Relaxed structures: amorphous SiO2/HfO2 with an oxide layer of 50% P and 50% Sr

Each slab has the added oxide between SiO2 below and HfO2 above. Learned potentials melted, quenched and relaxed it. DFT then relaxed only its middle, for up to 12 steps.

A slab (Hf24O110P4Si24Sr4), relaxed in r2SCAN:
166
Lattice="10.5 0 0 0 10.5 0 0 0 30" pbc="T T F"
O 6.755 5.609 5.447
O 3.919 6.022 5.438
O 9.316 6.219 5.455
O 10.026 8.776 5.454
O 8.464 3.611 5.622
O 1.366 6.71 5.62
O 8.96 0.891 5.836
Si 8.218 5.173 6.021
Si 10.4 7.28 6.022
O 2.693 2.35 6.134
Si 5.292 5.45 6.121
O 5.055 3.831 6.188
O 0.951 0.298 6.302
Si 9.948 10.167 6.304
Si 8.991 2.382 6.541
Si 2.692 6.386 6.472
O 4.995 1.237 6.829
Si 4.161 2.634 6.806
O 0.071 2.704 6.813
Si 1.38 1.749 6.9
O 3.12 7.67 7.366
O 5.299 9.043 7.44
O 5.401 6.365 7.488
O 2.547 5.173 7.565
O 8.339 5.241 7.64
O 10.437 7.407 7.653
O 9.418 9.768 7.802
O 8.08 2.36 7.895
Si 5.199 0.071 7.955
Si 4.609 7.704 8.023
O 3.86 3.095 8.328
O 1.715 1.569 8.463
O 6.625 0.3 8.663
Si 9.597 8.398 8.652
O 3.906 0.121 8.933
Si 3.162 4.442 8.893
O 8.208 7.57 8.921
Si 8.342 5.941 9.081
Si 7.742 1.312 9.194
Si 3.121 1.445 9.566
O 4.625 7.817 9.621
O 1.877 3.922 9.768
O 7.061 5.333 9.861
O 3.998 5.368 9.899
O 10.397 8.856 9.97
O 8.613 0.245 10.142
O 7.133 2.404 10.184
O 9.56 5.903 10.177
O 4.485 2.106 10.368
Si 4.297 6.727 10.754
O 2.204 1.635 10.914
Si 9.43 9.633 11.048
Si 1.447 3.073 11.121
Si 5.844 2.392 11.165
Si 6.662 5.267 11.433
O 10.442 2.61 11.511
O 5.59 6.478 11.693
Si 9.284 6.567 11.663
O 3.124 7.309 11.689
O 5.931 3.9 11.799
O 8.845 8.181 11.75
O 10.114 10.47 12.209
O 6.06 1.275 12.285
O 1.836 4.137 12.299
O 7.964 5.795 12.284
O 0.088 6.233 12.518
Si 10.099 1.571 12.773
O 8.54 1.902 13.089
Si 1.155 5.247 13.255
P 2.929 7.62 13.263
O 1.92 8.694 13.412
Si 7.162 1.124 13.5
O 2.355 6.233 13.762
O 7.417 10.099 13.787
Sr 6.727 7.854 13.854
O 0.608 1.474 13.98
O 4.26 7.753 13.953
O 0.379 4.643 14.552
O 6.439 2.009 14.674
Sr 10.485 9.556 14.719
O 5.884 4.533 14.776
O 2.666 4.103 15.322
P 6.157 3.282 15.553
O 8.607 8.013 15.555
Sr 2.624 1.623 15.742
P 1.292 4.465 15.861
Sr 4.112 5.88 16.234
O 4.954 2.873 16.455
O 1.291 5.843 16.528
O 1.464 10.087 16.467
O 7.29 3.376 16.597
O 6.497 7.056 16.552
O 0.795 3.264 16.666
P 7.686 8.04 16.758
O 7.209 9.485 17.029
O 3.037 7.536 18.109
O 8.305 7.498 18.085
O 2.437 1.449 18.299
Hf 6.172 2.988 18.335
O 5.079 1.13 18.391
O 5.146 4.9 18.356
Hf 1.261 10.117 18.364
O 10.415 1.176 18.491
O 2.511 4.575 18.451
O 0.336 8.228 18.527
O 10.476 4.786 18.629
Hf 1.405 6.408 18.658
Hf 1.13 3.016 18.803
O 5.625 8.22 18.819
Hf 6.399 10.161 18.842
Hf 6.551 6.343 18.916
O 7.508 1.558 19.034
O 7.511 4.404 19.103
O 2.775 9.838 19.748
Hf 3.885 8.09 19.887
O 8.039 9.741 19.913
Hf 9.17 1.03 20.026
Hf 3.744 1.222 19.95
Hf 3.794 4.666 20.016
Hf 9.348 8.163 19.961
Hf 9.165 4.864 20.076
O 5.145 2.966 20.296
O 2.662 6.414 20.308
O 7.987 6.59 20.322
O 2.529 2.926 20.354
O 10.14 2.932 20.415
O 5.215 6.339 20.478
O 0.024 6.487 20.465
O 10.48 9.942 20.472
O 5.187 10.088 20.501
O 4.026 1.194 22.129
O 9.277 1.2 22.126
O 4.03 4.695 22.129
O 9.28 4.701 22.128
O 4.032 8.2 22.132
O 9.283 8.193 22.13
O 1.301 1.194 22.322
O 6.551 1.196 22.326
O 1.305 4.695 22.324
O 6.555 4.696 22.323
O 1.31 8.194 22.323
O 6.557 8.193 22.325
Hf 0.187 2.945 22.61
Hf 5.437 2.946 22.613
Hf 0.189 6.446 22.613
Hf 5.441 6.445 22.613
Hf 0.19 9.943 22.609
Hf 5.438 9.944 22.614
Hf 2.772 1.193 23.711
Hf 8.022 1.195 23.711
Hf 2.773 4.692 23.713
Hf 8.024 4.695 23.712
Hf 2.776 8.194 23.714
Hf 8.026 8.194 23.713
O 1.623 2.942 24.139
O 4.064 2.944 24.081
O 6.874 2.947 24.14
O 9.314 2.947 24.079
O 1.626 6.445 24.143
O 4.067 6.442 24.082
O 6.877 6.444 24.142
O 9.318 6.445 24.085
O 1.625 9.943 24.138
O 4.067 9.946 24.087
O 6.876 9.944 24.14
O 9.316 9.947 24.077

A slab (Hf24O110P4Si24Sr4), relaxed in r2SCAN:
166
Lattice="10.5 0 0 0 10.5 0 0 0 30" pbc="T T F"
O 10.09 9.16 5.403
O 9.346 1.275 5.487
O 10.116 6.56 5.473
O 9.196 4.045 5.619
O 2.081 8.043 5.713
Si 0.441 7.893 5.984
O 7.469 5.895 6.153
Si 9.2 10.285 6.179
Si 9.087 5.543 6.264
O 4.703 9.292 6.303
O 7.614 9.796 6.276
Si 9.341 2.633 6.408
O 5.853 1.203 6.469
O 4.55 5.86 6.46
Si 3.198 8.731 6.785
Si 6.062 10.117 6.815
O 5.995 3.833 6.93
Si 6.083 5.442 6.926
O 0.166 2.857 7.31
Si 6.465 2.39 7.412
O 8.076 2.392 7.388
O 2.293 9.936 7.379
O 0.282 7.858 7.626
O 10.027 10.475 7.584
O 1.754 5.787 7.728
Si 3.392 6.002 7.661
O 9.614 5.577 7.841
O 3.493 7.612 7.938
Si 1.002 10.329 8.279
O 6.267 6.156 8.37
Si 0.398 6.431 8.437
O 6.15 9.936 8.431
O 3.85 4.76 8.631
O 1.461 1.271 8.86
O 6.029 2.026 8.93
Si 0.568 2.601 8.852
O 1.516 3.754 9.442
Si 6.402 0.575 9.582
O 0.89 9.402 9.604
O 9.75 2.407 9.757
Si 3.051 4.029 9.89
Si 6.256 6.271 9.948
O 0.312 6.534 10.047
O 7.905 0.544 10.191
O 3.683 2.631 10.415
O 5.397 7.546 10.502
O 5.708 4.888 10.61
O 7.752 6.42 10.564
O 5.238 0.487 10.693
Si 9.067 1.479 10.914
O 2.95 5.001 11.147
Si 0.764 9.723 11.164
Si 4.593 1.771 11.439
O 10.344 0.512 11.481
Si 0.215 6.857 11.653
O 2.242 9.799 11.819
O 0.045 8.47 11.902
O 5.78 2.676 12.044
Si 5.851 4.278 12.113
Si 5.241 7.82 12.113
O 8.627 2.281 12.179
Si 7.811 6.271 12.191
O 9.395 6.339 12.491
O 1.483 6.39 12.476
Si 3.07 5.707 12.606
O 3.878 7.114 12.583
O 4.896 9.329 12.576
O 3.744 1.156 12.702
O 7.266 4.824 12.722
O 6.671 7.327 12.751
Si 3.475 10.059 12.816
O 4.642 4.811 13.028
Sr 10.038 2.093 13.967
O 2.691 5.217 14.169
O 2.891 9.558 14.294
Sr 0.271 8.518 14.848
O 8.316 8.573 14.804
O 0.658 3.939 14.991
P 1.643 5.049 15.315
O 4.402 7.751 15.332
Sr 5.036 5.391 15.476
O 0.853 6.311 15.625
P 3.746 9.064 15.571
O 0.078 0.349 15.72
O 7.443 6.353 15.754
O 4.716 10.226 15.833
P 7.862 7.803 16.008
O 9.23 2.33 16.404
O 2.603 4.691 16.464
O 3.153 2.096 16.659
Sr 9.358 4.844 16.724
O 2.649 8.923 16.666
O 5.926 3.176 16.833
P 10.037 1.145 16.914
O 6.781 8.513 16.884
Hf 4.934 1.42 17.023
O 9.155 7.759 16.962
O 9.181 0.197 17.826
O 0.683 1.631 17.872
Hf 2.521 3.301 18.093
O 6.614 0.583 18.266
O 0.807 4.431 18.425
O 7.599 5.073 18.45
O 4.128 10.333 18.45
O 4.17 4.869 18.479
Hf 5.987 9.167 18.628
Hf 9.38 8.796 18.748
O 4.417 2.409 18.811
Hf 5.978 3.886 18.75
Hf 2.638 8.848 18.753
O 0.767 9.511 18.793
O 4.525 7.834 19.12
O 9.826 7.016 19.508
O 2.146 7.056 19.524
O 7.493 8.103 19.468
Hf 0.494 0.898 19.893
O 2.224 1.996 19.876
Hf 7.692 1.084 20.047
O 9.427 2.033 20.016
Hf 0.697 5.581 19.992
Hf 3.975 6.089 20.039
Hf 7.928 6.14 20.067
Hf 4.026 0.967 20.162
O 6.515 2.61 20.183
O 5.925 5.315 20.439
O 2.603 9.992 20.524
O 9.315 9.997 20.49
O 5.883 10.204 20.543
O 2.505 4.761 20.598
O 9.383 4.841 20.625
O 0.68 0.79 22.194
O 4.192 0.785 22.199
O 7.692 0.789 22.196
O 0.675 6.038 22.192
O 4.191 6.035 22.193
O 7.679 6.04 22.195
O 0.681 3.514 22.385
O 4.184 3.509 22.383
O 7.681 3.513 22.387
O 0.686 8.764 22.381
O 4.189 8.762 22.386
O 7.687 8.763 22.392
Hf 2.432 4.628 22.673
Hf 5.932 4.632 22.677
Hf 9.43 4.633 22.675
Hf 2.437 9.88 22.678
Hf 5.939 9.88 22.681
Hf 9.437 9.884 22.678
Hf 0.681 2.047 23.777
Hf 4.185 2.047 23.778
Hf 7.684 2.047 23.778
Hf 0.683 7.298 23.772
Hf 4.186 7.294 23.775
Hf 7.685 7.295 23.779
O 2.434 0.756 24.145
O 5.94 0.757 24.149
O 2.433 6.005 24.137
O 9.43 6.006 24.147
O 9.437 0.756 24.152
O 2.433 3.196 24.203
O 5.93 3.198 24.207
O 9.431 3.199 24.205
O 5.934 6.005 24.151
O 2.434 8.445 24.203
O 5.934 8.447 24.208
O 9.439 8.448 24.205

A slab (Hf24O110P4Si24Sr4), relaxed in r2SCAN:
166
Lattice="10.5 0 0 0 10.5 0 0 0 30" pbc="T T F"
O 8.869 8.301 5.383
O 10.175 5.834 5.504
O 0.759 0.532 5.64
O 6.502 7.397 5.63
O 6.655 10.052 5.633
O 0.396 3.266 5.686
O 6.299 2.237 5.769
O 8.28 4 5.784
O 0.887 8.255 5.944
Si 7.415 8.677 6.027
Si 10.03 7.358 6.071
Si 9.808 4.388 6.178
O 5.803 4.938 6.182
Si 6.811 3.659 6.376
Si 0.844 1.93 6.491
Si 6.358 0.833 6.614
Si 0.954 9.727 6.626
Si 6.037 6.415 6.825
O 2.39 1.992 7.054
O 4.859 0.7 7.33
O 2.43 9.941 7.294
O 7.738 0.859 7.513
O 4.779 7.23 7.467
O 9.678 7.114 7.634
O 10.159 9.803 7.648
O 10.222 1.77 7.69
O 7.6 8.695 7.669
Si 3.263 0.778 7.764
O 9.866 4.404 7.793
O 6.827 3.411 7.972
O 7.197 6.24 7.984
Si 9.21 0.554 8.159
Si 8.287 7.394 8.402
O 2.878 5.903 8.534
O 4.265 3.652 8.791
Si 3.914 7.117 8.81
Si 5.817 3.374 9.204
O 1.558 3.843 9.16
Si 10.448 4.022 9.23
Si 2.996 4.511 9.346
O 3.118 0.951 9.378
O 3.04 8.355 9.374
O 8.946 0.299 9.732
O 5.934 1.916 9.875
O 8.606 7.603 9.963
O 10.044 2.691 10.081
O 4.89 6.702 10.051
O 9.84 5.175 10.207
O 6.347 4.453 10.269
O 0.732 7.963 10.632
Si 2.293 8.354 10.84
O 3.29 4.816 10.923
Si 2.887 0.833 10.988
Si 9.705 7.845 11.159
Si 8.664 0.199 11.322
Si 5.862 1.547 11.45
Si 4.165 6.121 11.405
O 2.333 9.87 11.379
O 1.721 1.89 11.495
Si 0.173 2.413 11.561
O 7.108 0.518 11.679
O 4.339 1.029 11.724
Si 9.484 5.062 11.799
O 3.1 7.295 11.797
O 9.211 9.246 11.831
Si 6.427 4.425 11.882
O 9.68 1.232 12.128
O 6.046 2.908 12.341
O 7.964 4.731 12.257
O 9.694 6.618 12.257
O 10.454 3.845 12.353
O 5.341 5.556 12.401
O 1.168 8.293 14.273
O 7.783 9.674 14.252
O 3.339 9.682 14.44
Sr 10.196 10.322 14.404
O 3.423 7.148 14.723
P 2.601 8.423 14.879
O 0.727 1.768 15.218
O 7.668 7.286 15.211
O 7.343 2.049 15.329
P 7.692 8.804 15.477
Sr 4.843 0.669 15.703
Sr 10.144 6.696 15.711
Sr 5.357 6.585 16.008
O 8.947 3.934 16.247
P 7.603 3.156 16.287
O 6.385 9.15 16.292
O 9.057 9.053 16.267
O 6.375 4.124 16.389
O 2.3 8.566 16.422
P 1.485 2.015 16.488
O 2.262 3.36 16.46
O 2.465 0.897 16.866
O 0.478 2.198 17.728
O 7.657 2.605 17.822
O 0.114 7.404 17.894
O 4.473 7.954 18.048
O 4.344 5.286 18.117
O 4.499 10.48 18.129
O 4.401 2.74 18.164
O 0.808 4.898 18.2
O 7.704 7.816 18.21
Hf 2.709 9.317 18.196
O 7.801 10.391 18.306
Hf 9.54 3.921 18.404
Hf 2.712 3.985 18.408
O 7.82 5.077 18.415
O 0.743 10.037 18.375
Hf 9.447 9.012 18.476
Hf 6.014 3.975 18.557
Hf 6.127 9.125 18.553
O 2.417 7.761 19.531
Hf 0.766 1.13 19.645
Hf 0.707 6.526 19.611
Hf 4.311 1.343 19.675
Hf 7.807 1.271 19.722
O 2.408 2.48 19.696
Hf 4.244 6.675 19.684
O 9.527 2.451 19.753
Hf 7.79 6.57 19.778
O 6.144 2.488 19.937
O 2.629 0.007 20.07
O 9.597 5.172 20.133
O 2.584 5.263 20.105
O 6.009 7.743 20.065
O 9.513 7.745 20.093
O 5.945 5.232 20.164
O 6.021 10.474 20.174
O 9.52 10.461 20.177
O 0.779 1.12 21.815
O 4.283 1.115 21.814
O 7.788 1.119 21.819
O 0.783 6.37 21.827
O 4.285 6.365 21.824
O 7.791 6.368 21.823
O 0.786 3.843 22.023
O 4.283 3.839 22.013
O 7.788 3.842 22.018
O 0.787 9.09 22.015
O 4.288 9.088 22.009
O 7.791 9.091 22.012
Hf 2.536 4.957 22.31
Hf 6.035 4.956 22.304
Hf 9.537 4.959 22.311
Hf 2.538 10.205 22.294
Hf 6.039 10.206 22.298
Hf 9.539 10.21 22.301
Hf 0.785 2.368 23.405
Hf 4.284 2.368 23.4
Hf 7.785 2.37 23.405
Hf 0.788 7.624 23.41
Hf 4.289 7.622 23.404
Hf 7.79 7.622 23.405
O 2.533 1.074 23.766
O 6.035 1.075 23.771
O 9.535 1.077 23.775
O 2.537 3.516 23.837
O 6.032 3.516 23.828
O 9.535 3.519 23.837
O 2.538 6.329 23.781
O 6.04 6.326 23.775
O 9.537 6.329 23.785
O 2.541 8.771 23.828
O 6.039 8.768 23.826
O 9.539 8.773 23.833

A slab (Hf24O110P4Si24Sr4), relaxed in r2SCAN:
166
Lattice="10.5 0 0 0 10.5 0 0 0 30" pbc="T T F"
O 4.819 0.511 5.407
O 2.461 5.691 5.57
O 5.513 8.206 5.558
O 10.147 10.12 5.647
O 2.208 0.648 5.734
O 5.112 5.533 5.747
O 7.657 6.452 5.712
O 1.726 8.403 5.673
O 7.354 10.024 5.674
O 3.628 3.132 5.761
O 10.402 6.494 5.94
Si 5.764 9.775 6.002
Si 3.611 1.467 6.083
Si 3.704 4.766 6.173
Si 6.106 6.777 6.15
Si 1.471 6.856 6.208
Si 1.202 9.896 6.153
Si 8.765 9.824 6.491
Si 8.962 6.721 6.682
O 8.879 8.307 7.087
O 5.441 9.821 7.609
O 8.666 0.412 7.681
O 3.866 1.414 7.683
O 8.414 3.063 7.829
O 3.632 4.993 7.794
O 1.766 6.825 7.817
O 6.324 6.992 7.756
O 1.096 9.805 7.757
O 8.94 5.704 7.962
Si 5.03 0.634 8.5
Si 7.987 1.631 8.478
O 6.371 1.542 8.55
Si 3.048 6.274 8.638
Si 8.961 4.293 8.758
O 4.09 7.516 8.837
O 0.04 3.918 9.119
Si 5.648 7.373 9.156
O 0.849 1.492 9.313
Si 0.871 10.371 9.255
O 4.506 0.348 9.973
O 8.346 1.271 10.034
O 7.986 4.354 10.026
O 10.05 9.892 10.036
O 3.11 5.556 10.136
O 5.713 6.068 10.082
O 6.23 8.565 10.058
Si 0.691 2.868 10.185
O 2.001 9.672 10.183
Si 4.551 5.233 10.847
O 2.169 3.055 10.887
Si 8.944 0.076 10.998
O 5.438 3.832 10.952
Si 7.043 4.096 11.306
O 10.177 2.988 11.424
O 8.23 9.203 11.499
Si 4.606 0.275 11.581
Si 6.677 8.865 11.607
Si 2.039 9.822 11.79
O 6.057 10.311 12.052
O 1.66 0.851 12.212
O 4.15 1.705 12.2
Si 2.569 2.224 12.244
O 7.604 2.873 12.194
O 3.6 9.624 12.15
O 7.169 5.403 12.27
O 9.246 0.849 12.394
O 4.493 5.723 12.402
Si 9.16 2.484 12.594
O 1.06 8.798 12.571
O 6.22 7.738 12.656
Si 5.947 6.18 13.067
O 2.452 2.958 13.637
O 9.565 3.113 13.992
P 0.599 8.737 14.093
O 9.896 7.842 14.206
O 5.991 5.577 14.535
Sr 4.616 3.498 14.561
O 0.342 10.133 14.63
O 1.823 8.147 14.842
Sr 8.615 5.71 15.025
Sr 0.831 2.032 15.256
O 7.127 7.973 15.277
O 4.533 8.523 15.417
P 5.902 8.324 16.065
O 8.996 1.359 16.249
Sr 8.997 9.261 16.223
O 7.524 3.55 16.409
O 2.78 3.742 16.381
O 3.124 6.231 16.588
Hf 2.759 8.424 16.58
O 6.249 9.722 16.754
O 5.155 2.083 16.85
P 8.683 2.654 16.93
O 9.867 6.778 16.928
O 9.953 3.487 17.197
O 5.649 7.26 17.174
P 3.031 4.9 17.287
O 0.81 9.119 17.322
O 3.273 10.229 17.365
Hf 5.052 0.26 17.954
Hf 6.085 3.246 18.098
O 8.012 2.31 18.323
O 4.225 4.57 18.312
O 1.876 5.058 18.399
Hf 0.476 6.901 18.421
O 1.042 1.624 18.479
O 2.504 7.788 18.551
O 7.712 8.347 18.667
O 6.934 5.146 18.822
Hf 0.848 10.223 18.988
Hf 6.213 7.094 19.064
Hf 0.546 3.391 19.16
O 5.879 1.613 19.282
O 4.984 9.076 19.309
O 10.048 5.386 19.453
O 9.464 0.162 19.683
O 10.415 8.298 19.729
Hf 7.971 1.54 20.285
O 9.526 3.034 20.324
Hf 8.334 4.896 20.33
Hf 3.167 5.171 20.337
O 4.63 6.611 20.308
Hf 3.371 8.387 20.269
Hf 8.599 8.807 20.325
O 2.103 9.972 20.54
O 1.959 3.558 20.63
O 7.081 3.338 20.821
O 2.031 6.681 20.781
O 7.541 6.83 20.767
O 7.239 10.253 20.859
O 3.213 1.513 22.42
O 8.465 1.513 22.438
O 3.208 5.011 22.42
O 8.461 5.017 22.438
O 3.214 8.526 22.421
O 8.469 8.523 22.439
O 0.683 1.513 22.625
O 5.94 1.515 22.63
O 0.68 5.012 22.621
O 5.935 5.017 22.624
O 0.686 8.515 22.626
O 5.941 8.518 22.63
Hf 1.797 3.263 22.904
Hf 7.051 3.266 22.92
Hf 1.795 6.764 22.903
Hf 7.05 6.766 22.921
Hf 1.801 10.265 22.907
Hf 7.055 10.266 22.924
Hf 4.46 1.514 24.011
Hf 9.717 1.511 24.021
Hf 4.459 5.014 24.009
Hf 9.715 5.011 24.02
Hf 4.463 8.518 24.009
Hf 9.72 8.513 24.021
O 0.362 3.262 24.439
O 3.166 3.266 24.377
O 5.606 3.268 24.438
O 8.419 3.264 24.394
O 0.363 6.759 24.436
O 3.166 6.767 24.372
O 5.605 6.765 24.44
O 8.42 6.766 24.394
O 0.367 10.262 24.441
O 3.169 10.27 24.382
O 5.609 10.265 24.443
O 8.424 10.265 24.4

A slab (Hf24O110P4Si24Sr4), relaxed in r2SCAN:
166
Lattice="10.5 0 0 0 10.5 0 0 0 30" pbc="T T F"
O 3.032 5.545 5.375
O 1.016 7.548 5.41
O 3.666 2.724 5.452
O 10.329 9.98 5.6
O 8.821 7.913 5.676
O 4.324 0.111 5.836
O 6.169 8.656 5.8
O 1.853 0.997 5.983
O 6.963 6.157 6.04
O 3.54 8.05 6.038
O 9.912 2.078 6.096
Si 3.625 4.202 6.141
Si 2.386 6.914 6.057
Si 10.304 8.427 6.078
Si 3.38 1.358 6.303
Si 7.364 7.682 6.344
Si 0.332 0.782 6.419
Si 4.714 9.126 6.381
O 7.902 3.769 6.528
O 5.187 4.408 6.509
O 10.488 4.592 6.82
Si 6.7 4.818 6.886
Si 9.413 3.357 6.964
O 2.556 3.998 7.365
O 1.871 6.428 7.541
O 10.494 8.426 7.709
Si 1.29 4.928 7.777
O 3.558 1.579 7.91
O 7.48 7.823 7.943
O 0.295 0.471 8.022
O 4.841 9.188 7.982
O 9.469 2.91 8.524
O 6.757 5.049 8.497
Si 10.331 9.633 8.798
O 4.723 3.605 9.124
O 8.739 9.807 9.124
Si 4.162 2.111 9.273
O 0.953 4.517 9.284
Si 7.675 8.603 9.332
Si 4.997 9.884 9.442
O 5.308 0.982 9.561
Si 10.174 3.654 9.812
Si 5.85 4.603 9.757
O 6.317 9.16 10.005
O 0.521 9.149 10.17
O 3.648 9.663 10.343
O 3.026 2.147 10.414
O 9.189 4.806 10.363
O 8.235 7.551 10.411
O 4.876 5.682 10.503
O 0.071 2.686 11.04
O 6.812 4.157 10.998
Si 8.249 4.61 11.661
Si 0.514 8.584 11.685
O 0.864 6.989 11.785
Si 4.276 5.187 11.939
O 2.679 5.469 11.901
Si 3.295 9.824 11.928
Si 3.197 2.373 12.012
Si 8.245 7.587 12.026
O 4.336 3.571 12.194
O 1.741 9.449 12.34
O 9.527 8.58 12.397
O 3.595 0.823 12.523
O 8.233 6.037 12.471
O 6.866 8.191 12.637
O 4.234 8.71 12.617
Si 0.044 3.07 12.695
O 8.84 3.508 12.656
O 1.867 2.756 12.789
P 1.474 5.925 12.772
O 0.461 4.786 12.885
O 5 6.181 13.012
Si 5.405 7.76 13.165
O 10.348 2.057 13.952
O 1.907 6.504 14.074
O 5.336 8.049 14.766
Sr 1.977 1.555 14.99
O 4.216 2.461 14.988
Sr 8.778 0.956 15.454
O 7.188 9.569 15.628
O 7.424 7.005 15.676
P 6.564 8.227 15.833
O 4.568 4.799 15.964
Sr 3.433 6.871 16.044
P 4.241 3.318 16.227
O 0.528 10.455 16.224
Sr 7.218 4.753 16.509
O 2.849 3.119 16.946
O 8.81 2.805 17.043
O 5.484 2.889 17.123
O 5.644 8.114 17.085
O 1.763 8.387 17.074
O 9.67 8.623 17.248
P 0.531 9.309 17.203
O 0.757 9.765 18.72
O 0.577 1.834 18.812
O 0.492 4.376 18.838
O 7.469 6.776 18.781
O 3.835 6.952 18.789
Hf 9.403 3.043 18.871
O 7.367 3.996 18.944
O 3.876 1.751 19.008
O 3.958 4.294 19.002
O 3.948 9.442 19.016
O 7.387 9.374 18.96
Hf 2.236 2.989 19.146
O 0.414 7.169 19.114
Hf 5.639 8.142 19.143
Hf 5.516 3.009 19.183
Hf 9.022 8.019 19.196
Hf 2.242 8.148 19.301
O 8.997 1.396 20.109
O 5.937 1.387 20.311
Hf 3.945 0.329 20.429
Hf 0.465 0.463 20.389
Hf 7.437 5.449 20.425
Hf 7.475 0.124 20.5
Hf 0.417 5.607 20.462
Hf 3.924 5.624 20.473
O 5.694 6.684 20.585
O 2.16 1.496 20.713
O 9.092 6.656 20.729
O 9.219 4.152 20.828
O 2.221 6.731 20.772
O 9.286 9.403 20.813
O 2.165 4.188 20.868
O 5.668 4.16 20.926
O 5.681 9.404 20.915
O 2.122 9.476 20.877
O 0.434 0.067 22.559
O 3.942 0.069 22.554
O 7.444 0.063 22.563
O 0.431 5.314 22.56
O 3.94 5.314 22.556
O 7.436 5.313 22.559
O 0.435 2.789 22.748
O 3.938 2.792 22.749
O 7.435 2.785 22.748
O 3.943 8.044 22.739
O 0.439 8.042 22.751
O 7.445 8.038 22.751
Hf 2.186 3.91 23.041
Hf 5.689 3.91 23.043
Hf 9.184 3.908 23.041
Hf 2.192 9.161 23.037
Hf 5.695 9.161 23.038
Hf 9.192 9.162 23.049
Hf 0.437 1.325 24.14
Hf 3.939 1.326 24.138
Hf 7.437 1.325 24.144
Hf 0.436 6.575 24.14
Hf 3.939 6.579 24.133
Hf 7.438 6.574 24.141
O 2.193 0.037 24.505
O 5.689 0.038 24.507
O 9.192 0.036 24.52
O 2.187 5.289 24.505
O 5.689 5.288 24.512
O 9.186 5.285 24.512
O 2.186 2.478 24.568
O 5.687 2.479 24.573
O 9.186 2.477 24.569
O 2.192 7.728 24.562
O 5.687 7.729 24.563
O 9.189 7.726 24.576
